Relaxed structures: Cs3SO4F

In Cs3SO4F, one F atom in 4 was replaced by Cl or Se. All runs used one cell of 36 atoms, in which the atoms and the lattice relaxed.

Cs3SO4F (P-43m), relaxed in r2SCAN:
{"group": "P-43m", "cell": {"a": 5.937}, "sites": [["Cs", "3c", 0, 0.5, 0.5], ["F", "1b", 0.5, 0.5, 0.5], ["O", "4e", 0.1447, 0.1447, 0.8553], ["S", "1a", 0, 0, 0]]}

Cs3SO4F (P-43m), relaxed in r2SCAN+D4:
{"group": "P-43m", "cell": {"a": 5.915}, "sites": [["Cs", "3c", 0, 0.5, 0.5], ["F", "1b", 0.5, 0.5, 0.5], ["O", "4e", 0.1451, 0.1451, 0.8549], ["S", "1a", 0, 0, 0]]}

Cl substituting for F in Cs3SO4F (P-43m), 1 in 4, relaxed in r2SCAN:
{"group": "I-43m", "cell": {"a": 12.038}, "sites": [["Cl", "2a", 0, 0, 0], ["Cs", "12d", 0, 0.25, 0.5], ["Cs", "12e", 0, 0, 0.2657], ["F", "6b", 0, 0, 0.5], ["O", "8c", 0.1757, 0.1757, 0.1757], ["O", "24g", 0.1755, 0.3185, 0.3185], ["S", "8c", 0.247, 0.247, 0.247]]}

Cl substituting for F in Cs3SO4F (P-43m), 1 in 4, relaxed in PBEsol:
{"group": "I-43m", "cell": {"a": 11.936}, "sites": [["Cl", "2a", 0, 0, 0], ["Cs", "12d", 0, 0.25, 0.5], ["Cs", "12e", 0, 0, 0.2652], ["F", "6b", 0, 0, 0.5], ["O", "8c", 0.175, 0.175, 0.175], ["O", "24g", 0.1747, 0.3198, 0.3198], ["S", "8c", 0.2473, 0.2473, 0.2473]]}

Cl substituting for F in Cs3SO4F (P-43m), 1 in 4, relaxed in r2SCAN+D4:
{"group": "I-43m", "cell": {"a": 11.991}, "sites": [["Cl", "2a", 0, 0, 0], ["Cs", "12d", 0, 0.25, 0.5], ["Cs", "12e", 0, 0, 0.2657], ["F", "6b", 0, 0, 0.5], ["O", "8c", 0.1754, 0.1754, 0.1754], ["O", "24g", 0.1752, 0.3187, 0.3187], ["S", "8c", 0.2469, 0.2469, 0.2469]]}

Se substituting for F in Cs3SO4F (P-43m), 1 in 4, spin-polarized, relaxed in r2SCAN:
{"group": "I-43m", "cell": {"a": 12.104}, "sites": [["Cs", "12d", 0, 0.25, 0.5], ["Cs", "12e", 0, 0, 0.2706], ["F", "6b", 0, 0, 0.5], ["O", "8c", 0.176, 0.176, 0.176], ["O", "24g", 0.1757, 0.318, 0.318], ["S", "8c", 0.2468, 0.2468, 0.2468], ["Se", "2a", 0, 0, 0]]}

Se substituting for F in Cs3SO4F (P-43m), 1 in 4, spin-polarized, relaxed in PBEsol:
{"group": "I-43m", "cell": {"a": 11.994}, "sites": [["Cs", "12d", 0, 0.25, 0.5], ["Cs", "12e", 0, 0, 0.2697], ["F", "6b", 0, 0, 0.5], ["O", "8c", 0.1752, 0.1752, 0.1752], ["O", "24g", 0.1749, 0.3193, 0.3193], ["S", "8c", 0.2471, 0.2471, 0.2471], ["Se", "2a", 0, 0, 0]]}

Se substituting for F in Cs3SO4F (P-43m), 1 in 4, spin-polarized, relaxed in r2SCAN+D4:
{"group": "I-43m", "cell": {"a": 12.055}, "sites": [["Cs", "12d", 0, 0.25, 0.5], ["Cs", "12e", 0, 0, 0.2706], ["F", "6b", 0, 0, 0.5], ["O", "8c", 0.1756, 0.1756, 0.1756], ["O", "24g", 0.1753, 0.3182, 0.3182], ["S", "8c", 0.2468, 0.2468, 0.2468], ["Se", "2a", 0, 0, 0]]}
